Relaxed point defects in SbICd2 (Pna21)

Each is one defect in a periodic cell, named by the atoms that it adds and removes. Nearby atoms may have rearranged, and its site needn't be the most stable one. Unless it was free, the lattice is the bulk crystal's, which may come from another functional.

One I vacancy (Cd24I11Sb12, charge +1), relaxed in r2SCAN+rVV10:
47
Lattice="-8.2847 0 7.7056 0 -9.2644 7.7056 8.2847 9.2644 7.7056" pbc="T T T"
Cd 0.003 0.902 2.489
Sb -1.085 -1.168 3.842
Cd -0.423 -0.956 6.476
Cd 3.713 5.544 6.577
Cd -0.476 3.274 6.777
Cd -0.573 -6.015 6.864
Cd -4.692 1.434 7.041
Cd 3.655 1.423 7.407
Sb 0.97 1.112 7.576
I 0.845 -3.447 7.678
I -3.331 -1.2 7.651
Sb 5.227 3.586 7.72
Cd -3.442 4.124 10.192
Cd -3.812 -5.593 10.343
Cd 0.457 0.938 10.26
Cd 4.661 3.793 10.386
Cd -7.776 -3.162 10.617
Cd -3.333 -1.808 10.612
Cd 0.61 -3.181 10.706
Cd 0.506 6.054 10.768
Cd 4.589 7.824 10.795
Cd 4.635 -1.405 10.883
I -0.881 -5.74 11.476
Sb -5.212 -3.527 11.498
Sb -0.905 -1.059 11.538
I 3.317 1.211 11.515
I 7.501 3.489 11.548
Sb 3.09 5.696 11.539
I -4.977 -8.091 11.621
Sb 3.156 -3.587 11.609
I -0.801 3.433 11.553
Cd -4.577 -3.724 14.142
Cd -0.463 -0.923 14.241
Cd 3.684 5.497 14.188
Cd 3.597 1.406 14.608
Cd -0.486 3.181 14.601
Sb -3.078 -5.711 15.284
Sb -7.328 -8.122 15.384
I 0.843 -3.458 15.404
I 4.951 -1.182 15.429
Sb 1.007 1.064 15.4
Sb 5.122 3.517 15.397
I 0.803 5.824 15.354
I -3.329 -1.243 15.451
Cd 0.456 0.908 18.073
Sb -1.012 -1.087 19.226
Cd -0.447 -0.88 21.886

One I vacancy (Cd24I11Sb12, charge -1), relaxed in r2SCAN+rVV10:
47
Lattice="-8.2847 0 7.7056 0 -9.2644 7.7056 8.2847 9.2644 7.7056" pbc="T T T"
Cd 0.041 0.923 2.493
Sb -1.014 -1.178 3.853
Cd 3.633 1.579 5.873
Cd -0.475 -0.708 6.507
Cd 3.59 5.545 6.477
Cd -0.574 -5.939 6.811
Cd -4.686 1.32 6.848
Cd -0.735 3.039 7.205
Sb 1.268 1.183 7.457
Sb 4.992 3.412 7.532
Sb -3.162 -5.664 7.7
I 0.782 -3.399 7.661
I -3.335 -1.204 7.747
Cd 0.797 0.725 10.164
Cd 4.504 3.487 10.232
Cd -3.518 -4.785 10.256
Cd 4.784 -1.848 10.606
Cd 0.556 5.977 10.745
Cd -3.905 2.734 10.818
Cd 4.653 7.801 10.777
Cd 0.595 -3.318 10.886
Cd -7.453 -3.121 10.945
Sb -0.984 -1.081 11.258
Sb 3.228 -3.949 11.446
Cd -3.764 -0.274 11.442
I 7.57 3.505 11.449
Sb 3.18 5.601 11.422
I -4.981 -8.059 11.512
I -0.689 3.323 11.532
I 3.502 0.967 11.636
I -0.995 -5.836 11.692
Sb -4.832 -2.936 11.764
Cd -0.364 -0.782 13.916
Cd 3.738 5.58 14.104
Cd -4.498 -3.81 14.376
Cd -0.616 3.337 14.64
Cd 3.515 1.492 14.776
I 0.679 -3.427 15.331
Sb -7.35 -8.072 15.357
I 4.884 -1.165 15.385
I -3.292 -1.116 15.374
Sb 0.883 1.161 15.386
I 0.884 5.868 15.491
Sb -3.325 -5.903 15.761
Cd 0.427 0.801 18.066
Sb -1.002 -1.203 19.273
Cd -0.465 -0.884 21.937

One Sb vacancy (Cd24I12Sb11, charge +3), relaxed in r2SCAN+rVV10:
47
Lattice="-8.2847 0 7.7056 0 -9.2644 7.7056 8.2847 9.2644 7.7056" pbc="T T T"
Sb -1.015 -1.19 3.8
Cd 0.525 1.03 3.859
Cd -1.005 -5.164 6.512
Cd -0.46 -1.069 6.507
Cd 3.597 5.449 6.462
Cd -3.862 1.303 6.618
Cd 3.62 1.401 7.036
Cd -0.512 3.295 7.029
Sb 0.955 1.05 7.539
Sb 5.149 3.549 7.647
I 0.947 -3.501 7.72
I -3.384 -1.313 7.673
Cd 0.464 0.942 10.242
Cd 4.518 3.795 10.271
Cd -3.599 -5.492 10.379
Cd -3.678 3.715 10.43
Cd -7.639 -3.17 10.698
Cd 4.717 -1.412 10.716
Cd 0.523 6.033 10.71
Cd 0.602 -3.067 10.825
Cd -3.507 -1.427 10.779
Cd 4.62 7.816 10.839
I 3.336 1.186 11.417
I 7.508 3.529 11.426
Sb -5.079 -3.509 11.48
Sb 3.185 -3.501 11.504
Sb -0.953 -0.978 11.545
I -4.892 1.192 11.514
I -0.819 3.464 11.525
I -4.884 -8.062 11.599
I -0.804 -5.662 11.59
Sb 3.094 5.708 11.575
Cd -1.048 7.543 14.026
Cd -4.487 -3.713 14.107
Cd -0.49 -0.871 14.237
Cd 3.635 5.307 14.21
Cd 3.496 1.291 14.352
Cd -0.572 3.118 14.547
I 0.827 -3.424 15.406
I -3.337 -1.223 15.383
Sb 0.999 1.087 15.422
Sb 5.041 3.276 15.429
I 0.766 5.815 15.421
Sb -3.133 -5.65 15.46
I 4.788 -1.243 15.476
Cd 0.596 0.972 18.116
Sb -0.947 -1.031 19.132

One Sb vacancy (Cd24I12Sb11, charge -3), relaxed in r2SCAN+rVV10:
47
Lattice="-8.2847 0 7.7056 0 -9.2644 7.7056 8.2847 9.2644 7.7056" pbc="T T T"
Cd 0.807 0.896 2.178
Sb -0.857 -0.899 3.609
Cd -0.425 -0.962 6.34
Cd 3.512 5.559 6.539
Cd -0.989 3.007 6.884
Cd 3.534 1.395 6.991
I 0.712 -3.563 7.626
Sb 0.871 1.122 7.613
Cd -0.038 -6.768 7.681
I -3.112 -1.379 7.702
Sb 5.026 3.569 7.673
Cd -5.469 0.836 7.924
Cd -3.811 -5.517 10.059
Cd 0.441 0.91 10.31
Cd -3.69 3.792 10.296
Cd 4.658 3.87 10.36
Cd 0.614 -3.275 10.656
Cd -7.791 -3.189 10.66
Cd -3.521 -1.498 10.773
Cd 4.837 -1.338 10.836
Cd 0.625 6.293 10.829
Cd 4.758 7.921 10.809
I 7.443 3.514 11.447
Sb -5.168 -3.555 11.453
Sb 3.212 -3.453 11.523
Sb -0.904 -1.156 11.492
I 3.309 1.228 11.475
I -0.788 3.561 11.472
Sb 3.206 5.804 11.624
I -0.974 -5.656 11.659
I -4.633 1.171 11.753
Cd -4.742 -4.057 14.119
Cd -0.493 -0.938 14.185
Cd 3.791 5.378 14.284
Cd -0.648 3.4 14.572
Cd 3.521 1.516 14.795
Sb 0.833 1.207 15.246
Sb 5.44 3.387 15.226
I 0.883 5.819 15.346
Sb -3.632 -6.22 15.374
I -3.377 -1.277 15.41
I 4.614 -1.222 15.442
I 0.606 -3.503 15.463
Cd 0.274 0.851 17.896
I 3.274 1.234 19.012
Sb -0.92 -0.971 19.577
Cd 0.87 0.346 21.417

One Sb vacancy (Cd24I12Sb11, charge -1), relaxed in r2SCAN+rVV10:
47
Lattice="-8.2847 0 7.7056 0 -9.2644 7.7056 8.2847 9.2644 7.7056" pbc="T T T"
Cd 0.855 0.266 1.492
Sb -0.834 -0.837 3.462
Cd -0.26 -0.739 6.176
Cd 3.496 5.511 6.531
Cd -0.804 3.172 6.792
Cd 3.649 1.425 6.92
Cd -0.996 -7.553 7.348
I 0.748 -3.366 7.612
Sb 0.983 1.251 7.579
I -3.133 -1.152 7.67
Sb 5.073 3.611 7.705
Sb -2.934 -5.669 7.797
Cd -5.135 1.22 8.119
Cd 0.475 0.825 10.228
Cd -3.529 3.872 10.323
Cd -3.756 -5.582 10.431
Cd 4.701 3.738 10.404
Cd 0.622 -3.287 10.617
Cd 4.783 7.935 10.712
Cd -7.816 -3.222 10.815
Cd -3.466 -1.455 10.837
Cd 4.744 -1.377 10.833
Cd 0.645 6.095 10.834
I -0.871 -5.776 11.513
Sb -5.164 -3.479 11.495
Sb 3.192 -3.507 11.532
Sb -0.84 -1.168 11.532
I -0.709 3.495 11.5
Sb 3.281 5.796 11.537
I -4.985 -8.078 11.582
I 3.347 1.239 11.557
I -4.53 1.243 11.654
I 7.454 3.471 11.683
Cd 4.1 5.616 14.115
Cd -4.791 -3.806 14.209
Cd -0.43 -0.836 14.212
Cd -0.642 3.373 14.562
Cd 3.504 1.702 14.746
Sb -3.419 -5.907 15.336
I 0.743 6.003 15.338
I -3.34 -1.214 15.41
I 4.612 -1.167 15.36
Sb 0.887 1.27 15.374
I 0.669 -3.441 15.457
Cd 0.493 1.054 18.08
Sb -0.901 -1.03 19.213
Cd -0.657 -0.869 21.96

One Sb vacancy (Cd24I12Sb11, charge +2, atomic moments summing to 0.5 μB), loosely relaxed in r2SCAN+rVV10:
47
Lattice="-8.2847 0 7.7056 0 -9.2644 7.7056 8.2847 9.2644 7.7056" pbc="T T T"
Sb -0.877 -0.754 3.257
Cd 0.571 1.266 4.504
Cd -0.719 -1.432 6.103
Cd -1.267 -4.175 6.398
Cd 3.636 5.477 6.516
Cd -4.098 1.318 6.687
Cd 3.479 1.216 7.073
Cd -0.455 3.117 7.088
Sb 0.806 0.634 7.414
Sb 5.018 3.39 7.596
I -3.868 -1.314 7.679
I 1.255 -4.064 7.915
Cd -3.745 -5.353 10.027
Cd 0.424 1.036 10.193
Cd 4.596 3.816 10.238
Cd -3.722 3.807 10.448
Cd -7.699 -3.058 10.729
Cd 0.659 -3.116 10.697
Cd 4.837 -1.371 10.727
Cd -3.531 -1.431 10.782
Cd 0.639 6.163 10.811
Cd 4.764 7.799 11.175
Sb -0.919 -1.011 11.408
I 3.276 1.204 11.359
I 7.478 3.626 11.441
Sb -5.122 -3.52 11.478
I -4.892 1.231 11.465
I -0.75 3.529 11.496
I -4.914 -8.019 11.597
Sb 3.228 -3.385 11.574
I -0.896 -5.529 11.673
Sb 3.196 5.649 11.69
Cd -4.411 -3.862 14.081
Cd -0.416 -0.916 14.113
Cd -1.073 7.62 14.15
Cd 3.828 4.938 14.256
Cd 3.505 1.482 14.377
Cd -0.664 3.048 14.56
I -3.231 -1.305 15.354
Sb 1.005 1.061 15.401
Sb 5.59 3.021 15.376
I 0.685 5.708 15.397
Sb -3.057 -5.745 15.513
I 0.811 -3.532 15.465
I 4.714 -1.267 15.538
Cd 0.593 1.118 18.125
Sb -0.865 -0.925 19.248

One Sb vacancy (Cd24I12Sb11, charge -2, atomic moments summing to 0.4 μB), relaxed in r2SCAN+rVV10:
47
Lattice="-8.2847 0 7.7056 0 -9.2644 7.7056 8.2847 9.2644 7.7056" pbc="T T T"
Cd 0.678 1.119 2.358
Sb -0.786 -0.955 3.591
Cd -0.477 -0.959 6.333
Cd 3.501 5.534 6.572
Cd 3.482 1.363 6.918
Cd -0.979 2.956 6.949
Sb -2.863 -5.95 7.645
I 0.71 -3.584 7.643
I -3.32 -1.225 7.636
Sb 5.035 3.493 7.597
Sb 0.857 1.054 7.666
Cd -0.119 -6.643 7.786
Cd -5.758 1.304 7.794
Cd -3.743 -5.575 10.224
Cd 4.665 3.783 10.283
Cd 0.456 0.881 10.373
Cd -3.702 3.793 10.365
Cd -7.726 -3.247 10.6
Cd -3.539 -1.539 10.646
Cd 0.623 -3.221 10.653
Cd 4.827 7.904 10.775
Cd 4.825 -1.337 10.88
Cd 0.703 6.239 10.951
I 7.458 3.479 11.377
Sb -5.135 -3.573 11.5
Sb -0.966 -1.164 11.493
I 3.331 1.219 11.5
I -0.775 3.557 11.466
Sb 3.198 -3.444 11.562
I -4.77 1.121 11.64
Sb 3.318 5.759 11.602
I -0.929 -5.696 11.727
Cd -4.667 -3.896 14.186
Cd -0.478 -1.048 14.181
Cd 3.97 5.394 14.244
Cd -0.615 3.351 14.555
Cd 3.574 1.387 14.808
Sb 0.867 1.134 15.158
I 1.003 5.721 15.328
Sb -3.624 -6.114 15.417
I -3.39 -1.282 15.433
I 4.731 -1.279 15.424
I 0.631 -3.545 15.514
Cd 0.271 0.769 17.782
I 3.287 1.15 19.038
Sb -0.895 -0.994 19.551
Cd 0.656 0.735 21.175

One Cd vacancy (Cd23I12Sb12, charge -2), relaxed in r2SCAN+rVV10:
47
Lattice="-8.2847 0 7.7056 0 -9.2644 7.7056 8.2847 9.2644 7.7056" pbc="T T T"
Cd 0.5 0.896 2.637
Sb -0.931 -1.051 3.934
Cd 3.765 5.29 6.549
Cd -0.259 -0.55 6.581
Cd -0.591 -5.96 6.878
Cd -4.747 1.397 6.957
Cd -0.487 2.991 7.153
Sb 4.695 2.927 7.548
Sb 1.569 1.253 7.567
I 0.859 -3.443 7.701
I -3.354 -1.201 7.678
Cd 0.417 0.839 10.014
Cd 4.543 3.797 10.112
Cd -3.729 3.715 10.339
Cd -3.639 -5.5 10.359
Cd 4.73 -1.431 10.712
Cd 0.572 5.999 10.717
Cd 0.592 -3.214 10.8
Cd -3.563 -1.354 10.797
Cd 4.77 7.844 10.801
Cd -7.69 -3.179 10.864
I -4.937 -8.075 11.532
Sb -0.929 -1.047 11.492
I -4.968 1.181 11.459
I -0.842 3.454 11.529
I 7.452 3.49 11.517
Sb 3.188 5.735 11.513
I -0.822 -5.801 11.559
Sb -5.068 -3.505 11.566
Sb 3.199 -3.515 11.589
I 3.379 1.143 11.587
Cd -4.467 -3.682 14.237
Cd -0.506 -0.815 14.214
Cd 3.667 5.526 14.202
Cd 3.502 1.408 14.56
Cd -0.927 3.299 14.788
Sb -7.383 -8.114 15.348
Sb 0.878 1.27 15.347
Sb -3.133 -5.795 15.374
I 0.733 -3.398 15.388
I -3.318 -1.199 15.416
I 4.916 -1.221 15.422
Sb 5.081 3.493 15.378
I 0.768 5.824 15.45
Cd 0.45 0.855 18.011
Sb -0.948 -1.143 19.239
Cd -0.483 -0.908 21.917

One Cd vacancy (Cd23I12Sb12, charge -1, atomic moments summing to 0.5 μB), relaxed in r2SCAN+rVV10:
47
Lattice="-8.2847 0 7.7056 0 -9.2644 7.7056 8.2847 9.2644 7.7056" pbc="T T T"
Cd 0.527 0.963 2.581
Sb -0.838 -1.021 3.91
Cd 0.27 -0.599 6.39
Cd 3.498 5.369 6.535
Cd -0.63 -5.961 6.804
Cd -4.737 1.374 6.912
Cd -0.405 3.072 7.099
I 0.901 -3.432 7.648
I -3.417 -1.213 7.63
Sb 4.495 3.049 7.638
Sb 1.714 1.416 7.651
Cd 0.609 0.886 10.134
Cd -3.727 3.661 10.297
Cd 4.435 3.673 10.305
Cd -3.596 -5.497 10.393
Cd 0.605 -3.197 10.725
Cd 4.769 -1.497 10.685
Cd -3.564 -1.349 10.666
Cd -7.644 -3.175 10.771
Cd 0.579 6.072 10.831
Cd 4.801 7.866 10.929
Sb -0.923 -1.028 11.388
I -4.946 -8.077 11.498
Sb 3.196 -3.556 11.526
I -4.943 1.173 11.467
I 7.399 3.53 11.457
I -0.78 -5.783 11.572
Sb -5.034 -3.486 11.56
I -0.855 3.456 11.556
Sb 3.191 5.755 11.576
I 3.386 1.106 11.673
Cd -0.536 -0.831 14.118
Cd -4.375 -3.702 14.211
Cd 3.602 5.516 14.276
Cd -1.1 3.022 14.609
Cd 3.46 1.424 14.683
Sb -7.385 -8.076 15.293
Sb -3.077 -5.85 15.344
I 0.687 -3.358 15.428
I -3.312 -1.179 15.405
Sb 0.81 1.207 15.381
Sb 5.076 3.499 15.406
I 0.617 5.733 15.443
I 4.847 -1.261 15.492
Cd 0.38 0.874 18.06
Sb -0.981 -1.108 19.335
Cd -0.542 -0.938 22.038

One interstitial I atom (Cd24I13Sb12, charge +1), relaxed in r2SCAN+rVV10:
49
Lattice="-8.2847 0 7.7056 0 -9.2644 7.7056 8.2847 9.2644 7.7056" pbc="T T T"
Cd 0.241 0.794 2.621
Sb -1.135 -1.218 3.84
I 3.016 3.284 3.863
Cd -0.442 -0.858 6.443
Cd -0.501 3.279 6.721
Cd 3.869 5.715 6.721
Cd -0.518 -6.058 6.865
Cd 3.493 1.385 6.948
Cd -4.621 1.532 7.413
Sb 5.123 3.455 7.629
I 0.867 -3.439 7.67
I -3.359 -1.187 7.689
Sb 0.884 1.156 7.712
Cd -3.769 -6.001 10.249
Cd 0.264 0.886 10.334
Cd 4.667 3.559 10.325
Cd 5.005 -1.42 10.521
Cd 0.457 -3.106 10.607
Cd -3.552 -1.857 10.634
Cd 0.648 5.982 10.735
Cd -7.766 -3.234 10.795
Cd 4.55 7.643 10.888
Sb -5.183 -3.926 11.307
I -0.9 -5.74 11.435
I 3.342 0.894 11.438
I 7.495 3.34 11.522
Sb -1.102 -1.111 11.574
I -0.82 3.46 11.627
Sb 3.15 5.434 11.587
I -4.955 -8.285 11.743
Sb 3.061 -3.135 11.75
I -5.46 0.014 11.944
Cd -4.643 -3.769 13.955
Cd -0.396 -0.917 14.204
Cd -0.344 8.343 14.245
Cd 3.661 5.512 14.276
Cd 3.622 1.409 14.456
Cd -0.525 3.18 14.682
Sb -3.052 -5.509 15.319
I -3.344 -1.236 15.31
Sb 5.162 3.475 15.313
Sb -7.284 -8.129 15.447
I 0.894 -3.452 15.38
Sb 1.059 1.076 15.355
I 0.787 5.79 15.396
I 5.052 -1.09 15.506
Cd -3.098 -4.579 17.867
Cd 0.62 0.869 18.045
Sb -0.802 -1.135 19.259

One interstitial I atom (Cd24I13Sb12, charge -1), loosely relaxed in r2SCAN+rVV10:
49
Lattice="-8.2847 0 7.7056 0 -9.2644 7.7056 8.2847 9.2644 7.7056" pbc="T T T"
Cd 0.388 0.746 2.59
Sb -1.169 -1.152 3.784
I 2.446 -0.051 4.744
Cd -0.37 -0.724 6.384
Cd 3.819 5.522 6.541
Cd -0.414 3.26 6.728
Cd -0.414 -6.082 6.956
Cd 3.419 1.339 7.159
Cd -4.371 1.643 7.348
I -3.344 -1.309 7.522
I 0.889 -3.38 7.619
Sb 5.127 3.403 7.642
Sb 0.786 1.182 8
Cd -3.657 -5.815 10.248
I -3.411 1.379 10.298
Cd 4.692 3.608 10.327
Cd -0.382 0.896 10.42
Cd -7.823 -3.169 10.688
Cd 0.798 -3.244 10.679
Cd -3.569 -1.681 10.69
Cd 0.684 6.186 10.722
Cd 4.56 7.746 10.67
Cd 4.751 -1.372 10.883
Sb -5.221 -3.782 11.21
I -0.709 -5.871 11.382
I 3.365 1.155 11.484
I 7.514 3.421 11.545
Sb 3.196 5.565 11.497
I -4.923 -8.185 11.564
Sb 3.334 -3.601 11.558
I -0.639 3.684 11.641
Sb -0.988 -1.469 11.655
Cd -4.693 -3.464 13.862
Cd 3.78 5.494 14.157
Cd -0.396 -0.927 14.255
Cd 3.675 1.37 14.457
Cd -0.544 3.184 14.598
Sb -2.969 -5.255 14.978
I 5.044 -1.196 15.342
Sb 1.074 1.119 15.311
Sb 5.227 3.451 15.288
I 0.819 5.793 15.308
Sb -7.056 -8.117 15.435
I 0.998 -3.427 15.392
I -3.309 -1.167 15.518
Cd -3.235 -4.968 17.682
Cd 0.594 0.952 17.996
Sb -0.881 -1.005 19.208
Cd -0.127 -0.83 21.822

One interstitial Sb atom (Cd24I12Sb13, charge +1), relaxed in r2SCAN+rVV10:
49
Lattice="-8.2847 0 7.7056 0 -9.2644 7.7056 8.2847 9.2644 7.7056" pbc="T T T"
Cd 0.5 0.785 2.443
Sb -0.919 -1.122 3.773
Cd -0.455 -1.018 6.468
Cd 3.975 5.476 6.554
Cd -0.534 -6.089 6.817
Cd -4.665 1.456 6.845
Cd 3.357 1.722 6.8
Cd -0.676 3.125 6.852
Sb -3.053 -5.643 7.725
Sb 0.854 1.049 7.689
Sb 5.283 3.402 7.721
I 0.683 -3.529 7.809
I -3.293 -1.093 7.755
I 1.152 5.376 7.918
Cd -3.714 3.833 10.346
Cd 4.58 3.824 10.315
Cd -3.576 -5.496 10.399
Cd 0.453 0.857 10.39
Cd -7.709 -3.236 10.649
Cd 4.767 7.891 10.716
Cd -3.539 -1.389 10.899
Cd 0.629 5.951 10.901
Cd 0.47 -3.165 10.969
Cd 4.543 -1.348 11.185
I -4.852 -8.049 11.486
I -0.76 -5.865 11.528
Sb -5.127 -3.521 11.479
I -4.996 1.238 11.473
I 7.498 3.46 11.493
I 3.346 1.31 11.57
I -0.863 3.477 11.553
Sb 3.244 5.829 11.605
Sb 3.087 -3.572 11.703
Sb -0.984 -1.008 11.768
Cd -4.871 -3.717 14.183
Cd 3.82 5.636 14.264
Cd -0.51 -1.067 14.495
Cd 3.728 1.533 14.624
Cd -0.425 3.086 14.569
Sb -7.302 -8.255 15.154
Sb 1.147 0.993 15.248
I 5.065 -1.162 15.311
I 0.826 5.767 15.297
Sb -3.234 -5.599 15.359
I -4.321 -1.108 15.727
Sb -1.834 -2.58 16.451
Cd 0.641 1.124 17.912
Sb -0.932 -0.979 18.888
Cd -0.441 -1.058 21.713

One interstitial Sb atom (Cd24I12Sb13, charge +3), relaxed in r2SCAN+rVV10:
49
Lattice="-8.2847 0 7.7056 0 -9.2644 7.7056 8.2847 9.2644 7.7056" pbc="T T T"
Cd 0.488 0.905 2.607
Sb -0.943 -1.068 3.819
Cd -0.421 -0.9 6.467
Cd 3.63 5.617 6.479
Cd -0.618 -6.096 6.75
Cd 3.66 1.305 6.773
Cd -0.489 3.521 6.753
I 0.768 -3.425 7.617
Sb -3.122 -5.649 7.723
Sb 4.944 3.53 7.651
I -3.325 -1.14 7.776
Sb 0.815 1.25 7.786
Sb -1.743 1.13 9.234
Cd -3.851 3.95 10.207
Cd -3.622 -5.657 10.39
Cd 4.659 3.756 10.366
Cd 0.508 -3.225 10.536
Cd 1.129 0.799 10.587
Cd 0.572 6.028 10.698
Cd -7.719 -3.209 10.79
Cd 4.79 -1.515 10.764
Cd 4.722 7.798 10.847
Cd -3.623 -1.628 10.958
Sb -0.918 -1.024 11.37
I -0.878 3.332 11.382
I -4.964 -8.151 11.454
I -0.763 -5.766 11.513
Sb 3.032 -3.428 11.53
I -4.891 1.127 11.523
I 7.466 3.445 11.469
Sb 3.14 5.693 11.514
Sb -5.155 -3.753 11.599
I 3.672 1.186 11.692
Cd -0.462 -0.727 14.101
Cd 3.441 5.293 14.176
Cd -4.687 -3.696 14.282
Cd -4.814 -7.851 14.399
Cd -0.707 3.233 14.703
Cd 3.655 1.428 14.836
Sb -3.146 -5.83 15.283
I 0.785 -3.286 15.326
Sb 0.973 1.204 15.34
Sb -7.338 -8.124 15.35
I -3.355 -1.217 15.352
I 4.932 -1.22 15.453
I 0.717 5.816 15.453
Cd 0.378 0.824 17.977
Sb -0.94 -1.168 19.269
Cd -0.484 -0.913 21.953

One interstitial Sb atom (Cd24I12Sb13, charge -1), loosely relaxed in r2SCAN+rVV10:
49
Lattice="-8.2847 0 7.7056 0 -9.2644 7.7056 8.2847 9.2644 7.7056" pbc="T T T"
Cd 0.476 1.16 2.431
Sb -0.682 -1.011 3.654
Cd -0.362 -0.86 6.371
Cd 3.69 5.581 6.45
Cd -0.984 -5.649 6.61
Cd 3.516 1.255 6.807
Cd -0.526 3.34 6.868
Cd -4.164 0.991 7.198
Sb 4.994 3.419 7.478
Sb -6.911 0.611 7.586
Sb 0.923 1.176 7.66
I -2.979 -1.612 7.792
I 0.81 -3.229 7.885
Cd 4.132 3.747 10.035
Cd 0.385 1.041 10.339
Cd -3.573 3.752 10.428
Cd -3.662 -5.617 10.485
Cd -7.507 -3.144 10.527
Cd 4.635 -1.39 10.688
Cd 0.481 6.346 10.824
Cd 5.016 7.609 10.796
Cd 0.582 -2.986 10.86
Cd -3.404 -1.46 10.996
I 6.946 4.077 11.054
I -0.711 -5.671 11.483
Sb 3.172 -3.519 11.498
I -4.916 1.163 11.454
Sb 3.075 5.82 11.468
Sb -5.037 -3.533 11.57
I 3.236 1.214 11.588
I -0.751 3.609 11.647
I -4.118 -8.242 11.75
Sb -0.876 -0.89 11.799
Sb -6.976 -6.632 13.348
Cd -5.123 -4.571 14.11
Cd 3.628 5.302 14.089
Cd -0.555 -0.746 14.54
Cd 3.386 1.284 14.625
Cd -0.589 3.095 14.904
I 0.773 5.736 15.258
I 0.841 -3.398 15.421
I -3.418 -1.259 15.368
I 4.961 -1.241 15.416
Sb -3.101 -5.809 15.466
Sb 4.923 3.359 15.487
Sb 0.97 1.082 15.877
Cd 0.508 1.442 18.647
Sb -1.097 -0.801 19.119
Cd -0.543 -0.979 21.78

One interstitial Sb atom (Cd24I12Sb13, charge -3), relaxed in r2SCAN+rVV10:
49
Lattice="-8.2847 0 7.7056 0 -9.2644 7.7056 8.2847 9.2644 7.7056" pbc="T T T"
Cd 0.528 1.088 2.592
Sb -0.817 -1.017 3.756
I 2.36 1.917 4.722
Cd 3.775 5.465 6.361
Cd -0.269 -1.091 6.463
Cd -0.575 -5.993 7.041
Cd -0.781 2.694 7.303
Cd 3.387 1.511 7.506
I -2.896 -1.977 7.582
I 0.995 -3.588 7.733
Sb 5.178 3.548 7.707
Sb 0.877 0.711 8.217
Sb -3.62 1.019 9.394
Cd -3.89 -5.129 10.134
Cd -0.989 0.812 10.2
Cd -3.883 3.603 10.277
Cd 4.805 3.832 10.392
Cd -7.637 -3.091 10.475
Cd 0.627 6.068 10.613
Cd 0.639 -3.358 10.73
Cd 4.823 -1.301 10.685
Cd -4.259 -1.301 10.775
Cd 4.818 7.937 10.96
I -1.063 -5.78 11.288
Sb 3.296 -3.419 11.411
Sb 3.217 5.799 11.421
I 3.554 1.263 11.547
I -4.85 -8.007 11.592
I 7.562 3.494 11.561
I -0.717 3.57 11.607
Sb -1.102 -1.506 11.732
Sb -5.358 -3.641 11.881
Cd -2.796 -3.189 13.133
Cd 3.761 5.246 14.001
Cd -0.127 -0.946 14.197
Cd 3.687 1.124 14.526
Cd -0.567 3.055 14.533
Cd -4.546 -7.153 14.631
Sb -2.955 -4.949 15.209
Sb -7.136 -8.021 15.326
Sb 5.053 3.287 15.346
I 0.825 5.764 15.253
I 1.013 -3.546 15.386
I 5.128 -1.31 15.404
Sb 1.11 1.114 15.443
I -3.188 -0.894 15.476
Cd 0.616 0.906 18.138
Sb -0.855 -1.107 19.246
Cd -0.273 -0.785 21.898

One interstitial Sb atom (Cd24I12Sb13, charge +2, atomic moments summing to 0.5 μB), relaxed in r2SCAN+rVV10:
49
Lattice="-8.2847 0 7.7056 0 -9.2644 7.7056 8.2847 9.2644 7.7056" pbc="T T T"
Cd 0.356 0.985 2.592
Sb -0.921 -0.984 3.978
Cd 3.591 5.541 6.527
Cd -0.145 -0.742 6.567
Cd -0.677 -5.93 6.732
Cd 3.831 1.156 6.697
Cd -4.845 1.353 6.826
Cd -0.492 3.467 6.758
I 0.879 -3.37 7.6
Sb 4.968 3.448 7.643
I -3.969 -1.384 7.753
Sb 1.201 1.511 7.818
Sb -1.477 0.608 8.841
Cd -3.726 -5.629 10.318
Cd 4.587 3.691 10.334
Cd -3.653 3.698 10.352
Cd 0.662 -3.248 10.546
Cd 0.863 1.211 10.663
Cd 0.599 6.169 10.714
Cd -3.634 -1.602 10.812
Cd 4.803 -1.577 10.755
Cd -7.736 -3.136 10.872
Cd 4.733 7.814 11.069
Sb -0.894 -1.075 11.235
I 7.437 3.504 11.442
I -4.999 -8.126 11.515
I -0.842 -5.689 11.51
Sb 3.17 -3.591 11.526
I -4.918 1.082 11.496
Sb 3.138 5.663 11.514
Sb -5.155 -3.694 11.592
I 3.536 1.106 11.638
I -0.762 3.54 11.596
Cd -0.479 -0.664 14.019
Cd -4.549 -3.933 14.225
Cd 3.335 5.311 14.212
Cd -0.668 3.34 14.663
Cd 3.662 1.297 14.757
Sb -7.442 -7.982 15.349
I 0.729 -3.24 15.285
I -3.234 -1.332 15.287
Sb 0.968 1.252 15.29
Sb -3.09 -5.962 15.4
Sb 5.062 3.541 15.363
I 4.919 -1.289 15.514
I 0.601 5.902 15.497
Cd 0.384 0.881 17.929
Sb -0.96 -1.05 19.274
Cd -0.561 -0.808 21.979
